Relaxed structures from a DFT study of the etch step (*O)3SiF + HF(g) + HF(g) → (*O)2SiF2 + *OH + HF(g) (HF breaking the Si-O back bond, with a second HF as the proton's relay) on amorphous SiO2 with 4.1 OH per nm²

They can include metastable forms and reference structures, such as a clean host or a free molecule. Learned potentials proposed many of the starting structures, and made any amorphous part.

A slab (F3H13O59Si29), relaxed in r2SCAN+rVV10 with the first 34 atoms held:
104
Lattice="12.0481 0 0 -0.1842 12.0409 0 0 0 25" pbc="T T F"
H 6.495 8.504 6
H 1.397 2.37 6.221
H 5.891 4.253 6.189
H 11.44 11.547 6.235
O 0.269 11.591 6.618
O 0.771 2.226 6.933
O 8.161 3.645 7.092
H 10.633 4.226 7.212
Si 6.606 3.958 7.436
Si 6.571 8.685 7.449
Si 0.771 0.764 7.654
O 7.192 10.182 7.744
H 2.94 4.14 7.884
Si 9.444 3.98 8.027
O 5.941 2.668 8.148
O 7.549 7.546 8.092
O 5.076 8.57 8.086
O 2.237 0.405 8.21
O 6.488 5.182 8.481
O 9.145 0.083 8.704
O 11.695 0.874 8.784
O 9.067 5.368 8.81
O 3.884 10.753 8.875
O 9.703 2.679 8.951
Si 7.654 6.183 8.968
Si 7.948 10.878 9.001
Si 3.326 0.06 9.347
Si 10.2 1.178 9.301
Si 4.285 9.267 9.312
O 8.806 9.659 9.647
O 2.968 8.441 9.835
O 6.863 11.426 10.101
O 5.329 9.28 10.562
O 2.308 11.819 10.685
Si 3.023 4.285 9.324
O 3.029 5.882 9.451
O 4.471 1.162 9.658
Si 5.365 2.51 9.662
O 4.389 3.742 9.992
O 1.813 3.564 10.128
O 7.331 6.408 10.543
Si 2.866 7.015 10.555
O 6.545 2.618 10.775
O 10.363 1.1 10.902
O 1.412 6.786 11.242
Si 9.168 9.484 11.224
O 10.641 10.037 11.517
O 11.756 3.273 11.555
O 4.131 7.03 11.578
O 9.058 3.2 11.716
Si 1.324 3.289 11.651
O 9.016 7.958 11.693
Si 7.09 11.506 11.715
Si 10.459 2.379 11.901
Si 4.976 8.393 11.917
O 7.979 0.872 12.029
Si 7.632 2.448 11.962
Si 7.686 7.07 11.971
Si 1.99 0.268 12.135
O 8.12 10.34 12.105
O 1.967 1.901 12.215
O 0.301 11.806 12.354
O 6.412 7.952 12.503
O 1.762 4.56 12.595
Si 1.193 6.082 12.682
O 5.836 11.406 12.742
Si 11.38 10.619 12.824
O 4.008 9.24 12.893
O 8.031 6.042 13.171
O 11.711 6.033 13.245
O 2.706 11.568 13.258
O 10.672 1.879 13.412
O 0.167 9.349 13.39
O 7.146 2.828 13.455
O 1.886 7.152 13.707
O 10.348 11.284 13.897
Si 3.342 10.253 13.97
Si 1.094 8.435 14.344
Si 5.879 11.428 14.4
Si 10.274 0.746 14.493
Si 8.36 6.532 14.696
O 8.708 0.993 14.836
Si 7.386 1.973 14.834
Si 11.412 6.221 14.835
O 8.431 8.133 14.808
H 7.691 8.762 14.795
O 6.173 0.899 14.94
O 2.247 9.436 14.874
O 4.511 10.773 14.939
O 7.078 10.476 14.951
H 7.949 10.886 15.004
O 9.864 6.068 15.123
O -0.003 7.68 15.342
F 0.132 5.108 15.64
O 7.304 5.78 15.681
O 11.204 0.837 15.805
H 7.315 3.937 15.903
O 7.462 2.988 16.066
H 11.108 1.585 16.398
H 11.042 8.386 16.471
H 7.395 6.113 16.588
F 10.462 8.7 17.155
H 9.156 7.794 17.519
F 8.445 7.224 17.771

A slab (F3H13O59Si29), relaxed in r2SCAN+rVV10 with the first 34 atoms held:
104
Lattice="12.0481 0 0 -0.1842 12.0409 0 0 0 25" pbc="T T F"
H 6.495 8.504 6
H 1.397 2.37 6.221
H 5.891 4.253 6.189
H 11.44 11.547 6.235
O 0.269 11.591 6.618
O 0.771 2.226 6.933
O 8.161 3.645 7.092
H 10.633 4.226 7.212
Si 6.606 3.958 7.436
Si 6.571 8.685 7.449
Si 0.771 0.764 7.654
O 7.192 10.182 7.744
H 2.94 4.14 7.884
Si 9.444 3.98 8.027
O 5.941 2.668 8.148
O 7.549 7.546 8.092
O 5.076 8.57 8.086
O 2.237 0.405 8.21
O 6.488 5.182 8.481
O 9.145 0.083 8.704
O 11.695 0.874 8.784
O 9.067 5.368 8.81
O 3.884 10.753 8.875
O 9.703 2.679 8.951
Si 7.654 6.183 8.968
Si 7.948 10.878 9.001
Si 3.326 0.06 9.347
Si 10.2 1.178 9.301
Si 4.285 9.267 9.312
O 8.806 9.659 9.647
O 2.968 8.441 9.835
O 6.863 11.426 10.101
O 5.329 9.28 10.562
O 2.308 11.819 10.685
Si 3.015 4.289 9.33
O 3.012 5.887 9.462
O 4.471 1.164 9.659
Si 5.368 2.512 9.668
O 4.383 3.743 9.989
O 1.802 3.592 10.153
O 7.324 6.408 10.545
Si 2.858 7.02 10.568
O 6.54 2.626 10.794
O 10.347 1.087 10.901
Si 9.195 9.472 11.214
O 1.415 6.793 11.283
O 10.689 9.976 11.493
O 11.729 3.269 11.561
O 4.134 7.032 11.58
Si 1.295 3.301 11.667
O 8.999 7.953 11.72
Si 7.102 11.481 11.715
O 9.051 3.17 11.779
Si 10.455 2.343 11.929
Si 4.95 8.413 11.912
Si 7.609 2.438 12.005
Si 7.643 7.098 11.965
Si 2.007 0.28 12.139
O 7.943 0.861 12.057
O 8.176 10.353 12.089
O 1.95 1.912 12.215
O 0.337 11.769 12.353
O 6.397 8.008 12.488
O 1.704 4.566 12.639
Si 1.198 6.109 12.736
O 5.856 11.293 12.73
Si 11.413 10.58 12.804
O 3.947 9.255 12.85
O 7.905 6.094 13.218
O 11.722 6.127 13.329
O 2.759 11.63 13.268
O 10.734 1.798 13.41
O 0.216 9.309 13.365
O 7.117 2.814 13.498
O 1.949 7.162 13.736
O 10.364 11.224 13.861
Si 3.379 10.297 13.957
Si 1.188 8.475 14.346
Si 5.967 11.311 14.391
Si 10.271 0.672 14.488
Si 8.234 6.548 14.735
O 8.75 1.061 14.834
Si 11.232 6.576 14.805
O 9.748 7.149 14.778
H 7.252 9.521 14.782
O 6.202 0.784 14.906
Si 7.357 1.906 14.856
O 2.288 9.506 14.884
O 7.231 10.482 14.925
O 4.573 10.698 14.936
O 7.218 7.725 15.218
O 0.148 7.771 15.428
O 8.186 5.265 15.734
O 11.207 0.718 15.806
F 11.332 5.356 15.796
H 7.461 3.763 16.013
O 7.233 2.828 16.155
H 7.288 7.906 16.164
H 11.036 1.402 16.456
H 8.511 5.491 16.617
H 11.443 8.398 16.711
F 10.894 8.62 17.464
F 8.767 7.305 17.598
H 9.567 7.826 17.576

A slab (F3H13O59Si29), relaxed in r2SCAN+rVV10 with the first 34 atoms held:
104
Lattice="12.0481 0 0 -0.1842 12.0409 0 0 0 25" pbc="T T F"
H 6.495 8.504 6
H 1.397 2.37 6.221
H 5.891 4.253 6.189
H 11.44 11.547 6.235
O 0.269 11.591 6.618
O 0.771 2.226 6.933
O 8.161 3.645 7.092
H 10.633 4.226 7.212
Si 6.606 3.958 7.436
Si 6.571 8.685 7.449
Si 0.771 0.764 7.654
O 7.192 10.182 7.744
H 2.94 4.14 7.884
Si 9.444 3.98 8.027
O 5.941 2.668 8.148
O 7.549 7.546 8.092
O 5.076 8.57 8.086
O 2.237 0.405 8.21
O 6.488 5.182 8.481
O 9.145 0.083 8.704
O 11.695 0.874 8.784
O 9.067 5.368 8.81
O 3.884 10.753 8.875
O 9.703 2.679 8.951
Si 7.654 6.183 8.968
Si 7.948 10.878 9.001
Si 3.326 0.06 9.347
Si 10.2 1.178 9.301
Si 4.285 9.267 9.312
O 8.806 9.659 9.647
O 2.968 8.441 9.835
O 6.863 11.426 10.101
O 5.329 9.28 10.562
O 2.308 11.819 10.685
Si 3.015 4.293 9.33
O 3.013 5.89 9.457
O 4.47 1.165 9.66
Si 5.366 2.515 9.668
O 4.383 3.746 9.987
O 1.806 3.595 10.157
O 7.331 6.407 10.543
Si 2.857 7.019 10.567
O 6.532 2.628 10.801
O 10.353 1.09 10.901
Si 9.192 9.471 11.217
O 1.413 6.792 11.275
O 10.682 9.986 11.498
O 11.728 3.271 11.551
O 4.134 7.029 11.578
Si 1.295 3.306 11.669
O 8.999 7.957 11.721
Si 7.107 11.495 11.706
O 9.049 3.184 11.759
Si 10.45 2.357 11.915
Si 4.961 8.403 11.911
O 7.964 0.868 12.029
Si 7.614 2.442 11.998
Si 7.655 7.078 11.974
Si 2.011 0.281 12.141
O 8.178 10.364 12.1
O 1.949 1.914 12.217
O 0.337 11.776 12.367
O 6.406 7.998 12.482
O 1.68 4.572 12.645
Si 1.176 6.118 12.732
O 5.863 11.337 12.728
Si 11.424 10.574 12.805
O 3.965 9.255 12.851
O 7.93 6.068 13.206
O 11.693 6.169 13.301
O 2.765 11.621 13.267
O 10.714 1.822 13.406
O 0.226 9.308 13.361
O 7.144 2.784 13.506
O 1.944 7.161 13.729
O 10.37 11.216 13.874
Si 3.38 10.283 13.957
Si 1.183 8.465 14.355
Si 5.949 11.324 14.382
Si 10.3 0.683 14.477
H 8.052 10.607 14.667
O 8.738 0.933 14.793
Si 8.193 6.55 14.75
Si 11.183 6.603 14.782
O 9.707 7.194 14.772
O 6.211 0.782 14.935
Si 7.395 1.88 14.861
O 2.29 9.498 14.883
O 7.15 10.343 14.882
O 4.581 10.69 14.935
H 7.125 8.55 15.099
O 7.137 7.602 15.315
O 0.133 7.767 15.419
O 8.22 5.246 15.715
F 11.297 5.36 15.74
O 11.228 0.749 15.793
H 7.582 3.746 16.012
O 7.378 2.799 16.157
H 11.13 1.481 16.405
H 8.599 5.469 16.588
H 11.628 8.075 16.942
F 11.161 8.062 17.77
H 10.034 6.929 17.919
F 9.378 6.247 17.962

A slab (F2H12O59Si29), relaxed in r2SCAN+rVV10 with the first 34 atoms held:
102
Lattice="12.0481 0 0 -0.1842 12.0409 0 0 0 25" pbc="T T F"
H 6.495 8.504 6
H 1.397 2.37 6.221
H 5.891 4.253 6.189
H 11.44 11.547 6.235
O 0.269 11.591 6.618
O 0.771 2.226 6.933
O 8.161 3.645 7.092
H 10.633 4.226 7.212
Si 6.606 3.958 7.436
Si 6.571 8.685 7.449
Si 0.771 0.764 7.654
O 7.192 10.182 7.744
H 2.94 4.14 7.884
Si 9.444 3.98 8.027
O 5.941 2.668 8.148
O 7.549 7.546 8.092
O 5.076 8.57 8.086
O 2.237 0.405 8.21
O 6.488 5.182 8.481
O 9.145 0.083 8.704
O 11.695 0.874 8.784
O 9.067 5.368 8.81
O 3.884 10.753 8.875
O 9.703 2.679 8.951
Si 7.654 6.183 8.968
Si 7.948 10.878 9.001
Si 3.326 0.06 9.347
Si 10.2 1.178 9.301
Si 4.285 9.267 9.312
O 8.806 9.659 9.647
O 2.968 8.441 9.835
O 6.863 11.426 10.101
O 5.329 9.28 10.562
O 2.308 11.819 10.685
Si 2.988 4.283 9.337
O 2.915 5.873 9.506
O 4.46 1.171 9.655
Si 5.348 2.522 9.659
O 4.378 3.763 9.976
O 1.807 3.537 10.159
O 7.374 6.442 10.541
Si 2.908 7.031 10.6
O 6.508 2.615 10.796
O 10.284 1.038 10.903
Si 9.19 9.5 11.209
O 1.535 6.955 11.423
O 11.693 3.166 11.465
O 4.255 6.983 11.509
O 10.652 10.088 11.459
O 9.007 3.152 11.743
Si 1.246 3.266 11.658
O 9.095 7.969 11.71
Si 7.063 11.47 11.716
Si 10.403 2.317 11.899
Si 5.038 8.364 11.903
Si 7.572 2.43 11.998
Si 7.748 7.074 11.981
Si 1.988 0.255 12.145
O 7.893 0.85 12.098
O 8.131 10.33 12.1
O 1.93 1.894 12.239
H 10.791 6.712 12.212
O 11.329 5.934 12.413
O 0.307 11.78 12.41
O 6.482 7.96 12.502
O 1.499 4.576 12.618
Si 0.883 6.094 12.625
O 5.808 11.282 12.718
Si 11.32 10.633 12.823
O 4.001 9.145 12.859
O 8.16 6.021 13.108
O 2.725 11.52 13.229
O 10.67 1.851 13.41
O -0.045 9.308 13.443
O 7.078 2.821 13.494
H 10.486 4.645 13.828
O 10.23 11.292 13.842
Si 3.317 10.166 13.916
O 1.197 6.964 13.961
Si 5.865 11.279 14.379
Si 10.227 0.748 14.495
Si 0.852 8.462 14.493
O 9.849 4.589 14.552
Si 8.846 5.861 14.585
H 7.945 10.411 14.615
O 2.19 9.336 14.74
Si 7.296 1.89 14.819
O 6.13 0.774 14.883
O 8.683 1.042 14.878
O 9.676 7.25 14.898
O 7.045 10.341 14.943
O 4.475 10.661 14.918
O 7.755 5.674 15.744
O 11.195 0.905 15.776
O -0.053 8.285 15.825
H 7.431 4.772 15.894
O 7.179 2.937 16.057
Si 10.418 8.043 16.08
F 9.746 9.466 16.227
H 11.203 0.206 16.431
H 7.366 2.611 16.94
F 10.261 7.306 17.454

A slab (F2H12O59Si29), relaxed in r2SCAN+rVV10 with the first 34 atoms held:
102
Lattice="12.0481 0 0 -0.1842 12.0409 0 0 0 25" pbc="T T F"
H 6.495 8.504 6
H 1.397 2.37 6.221
H 5.891 4.253 6.189
H 11.44 11.547 6.235
O 0.269 11.591 6.618
O 0.771 2.226 6.933
O 8.161 3.645 7.092
H 10.633 4.226 7.212
Si 6.606 3.958 7.436
Si 6.571 8.685 7.449
Si 0.771 0.764 7.654
O 7.192 10.182 7.744
H 2.94 4.14 7.884
Si 9.444 3.98 8.027
O 5.941 2.668 8.148
O 7.549 7.546 8.092
O 5.076 8.57 8.086
O 2.237 0.405 8.21
O 6.488 5.182 8.481
O 9.145 0.083 8.704
O 11.695 0.874 8.784
O 9.067 5.368 8.81
O 3.884 10.753 8.875
O 9.703 2.679 8.951
Si 7.654 6.183 8.968
Si 7.948 10.878 9.001
Si 3.326 0.06 9.347
Si 10.2 1.178 9.301
Si 4.285 9.267 9.312
O 8.806 9.659 9.647
O 2.968 8.441 9.835
O 6.863 11.426 10.101
O 5.329 9.28 10.562
O 2.308 11.819 10.685
Si 2.98 4.282 9.338
O 2.88 5.869 9.522
O 4.456 1.175 9.654
Si 5.344 2.525 9.659
O 4.378 3.772 9.97
O 1.808 3.518 10.154
O 7.381 6.41 10.556
Si 2.896 7.033 10.61
O 6.498 2.61 10.799
O 10.284 1.052 10.905
Si 9.2 9.499 11.206
O 11.692 3.166 11.459
O 1.545 6.982 11.467
O 4.261 6.976 11.497
O 10.665 10.078 11.463
O 8.989 3.165 11.741
Si 1.241 3.271 11.657
O 9.089 7.965 11.701
Si 7.076 11.465 11.716
Si 10.392 2.34 11.896
Si 5.025 8.363 11.889
Si 7.565 2.42 12
Si 7.737 7.088 11.973
Si 1.999 0.263 12.146
O 7.906 0.844 12.078
O 8.145 10.327 12.097
O 1.928 1.899 12.246
O 11.32 5.932 12.404
H 10.755 6.712 12.351
O 0.325 11.771 12.416
O 6.477 7.986 12.483
O 1.501 4.585 12.605
Si 0.858 6.095 12.639
O 5.83 11.273 12.735
O 3.986 9.147 12.833
Si 11.335 10.627 12.825
O 8.113 6.128 13.221
O 2.75 11.537 13.23
O 10.631 1.873 13.415
O 7.065 2.78 13.495
O -0.043 9.301 13.458
O 10.257 11.296 13.845
Si 3.324 10.168 13.9
O 1.167 6.955 13.994
Si 5.871 11.27 14.391
Si 10.215 0.74 14.487
Si 0.871 8.468 14.501
O 2.21 9.336 14.727
Si 8.357 6.579 14.768
O 6.136 0.742 14.926
O 8.665 0.999 14.862
Si 7.282 1.882 14.856
O 9.775 7.411 14.865
O 7.058 10.298 14.944
O 4.496 10.613 14.91
H 7.963 10.626 14.941
H 7.077 8.411 15.196
O 7.177 7.465 15.401
O 8.499 5.204 15.641
O 11.168 0.782 15.788
O 0.013 8.353 15.878
H 7.485 3.757 15.967
O 7.185 2.846 16.129
Si 10.489 8.146 16.109
H 11.055 1.48 16.434
F 9.789 9.532 16.373
H 8.85 5.345 16.527
F 10.267 7.266 17.4

A slab (F2H12O59Si29), relaxed in r2SCAN+rVV10 with the first 34 atoms held:
102
Lattice="12.0481 0 0 -0.1842 12.0409 0 0 0 25" pbc="T T F"
H 6.495 8.504 6
H 1.397 2.37 6.221
H 5.891 4.253 6.189
H 11.44 11.547 6.235
O 0.269 11.591 6.618
O 0.771 2.226 6.933
O 8.161 3.645 7.092
H 10.633 4.226 7.212
Si 6.606 3.958 7.436
Si 6.571 8.685 7.449
Si 0.771 0.764 7.654
O 7.192 10.182 7.744
H 2.94 4.14 7.884
Si 9.444 3.98 8.027
O 5.941 2.668 8.148
O 7.549 7.546 8.092
O 5.076 8.57 8.086
O 2.237 0.405 8.21
O 6.488 5.182 8.481
O 9.145 0.083 8.704
O 11.695 0.874 8.784
O 9.067 5.368 8.81
O 3.884 10.753 8.875
O 9.703 2.679 8.951
Si 7.654 6.183 8.968
Si 7.948 10.878 9.001
Si 3.326 0.06 9.347
Si 10.2 1.178 9.301
Si 4.285 9.267 9.312
O 8.806 9.659 9.647
O 2.968 8.441 9.835
O 6.863 11.426 10.101
O 5.329 9.28 10.562
O 2.308 11.819 10.685
Si 2.975 4.291 9.348
O 2.85 5.874 9.575
O 4.46 1.18 9.66
Si 5.353 2.533 9.669
O 4.378 3.78 9.97
O 1.807 3.512 10.164
O 7.253 6.493 10.489
Si 2.815 7.054 10.65
O 6.504 2.645 10.827
O 10.359 1.088 10.896
Si 9.224 9.469 11.215
O 1.425 6.928 11.495
O 10.719 9.942 11.548
O 11.705 3.311 11.555
O 4.147 7.032 11.592
Si 1.276 3.303 11.685
O 8.996 7.951 11.71
Si 7.126 11.491 11.705
O 9.036 3.185 11.758
Si 10.443 2.363 11.897
Si 7.636 7.101 11.918
Si 4.979 8.408 11.91
O 7.954 0.878 12.042
Si 7.601 2.448 12.013
O 8.216 10.377 12.086
Si 2.033 0.252 12.165
O 1.852 1.88 12.244
O 6.414 7.996 12.527
O 0.454 11.575 12.515
O 1.709 4.59 12.627
O 5.907 11.297 12.743
O 3.983 9.269 12.818
O 7.861 5.892 12.949
Si 1.098 6.106 12.865
Si 11.411 10.467 12.922
O 2.941 11.731 13.222
O 11.579 5.835 13.3
O 10.721 1.794 13.362
O 7.158 2.791 13.541
O -0.018 9.148 13.621
Si 3.437 10.338 13.902
O 10.325 11.212 13.891
O 1.628 7.077 14.062
Si 6.024 11.27 14.397
Si 10.349 0.69 14.475
Si 8.176 5.954 14.534
Si 1.093 8.533 14.646
H 8.123 10.54 14.615
Si 11.054 5.17 14.674
O 2.275 9.617 14.721
O 9.473 5.002 14.763
H 6.171 5.053 14.804
O 6.286 0.74 14.941
O 8.808 0.981 14.854
Si 7.443 1.866 14.889
F 11.747 3.774 14.902
O 7.23 10.294 14.884
O 4.641 10.649 14.924
O 8.584 7.43 15.041
H 7.937 8.143 15.122
O 6.902 5.352 15.354
O 11.353 0.785 15.731
F 11.51 6.007 15.935
H 11.545 1.653 16.091
H 7.256 3.736 16.099
O 7.426 2.787 16.195
O 0.557 8.433 16.152
H 0.003 7.693 16.405
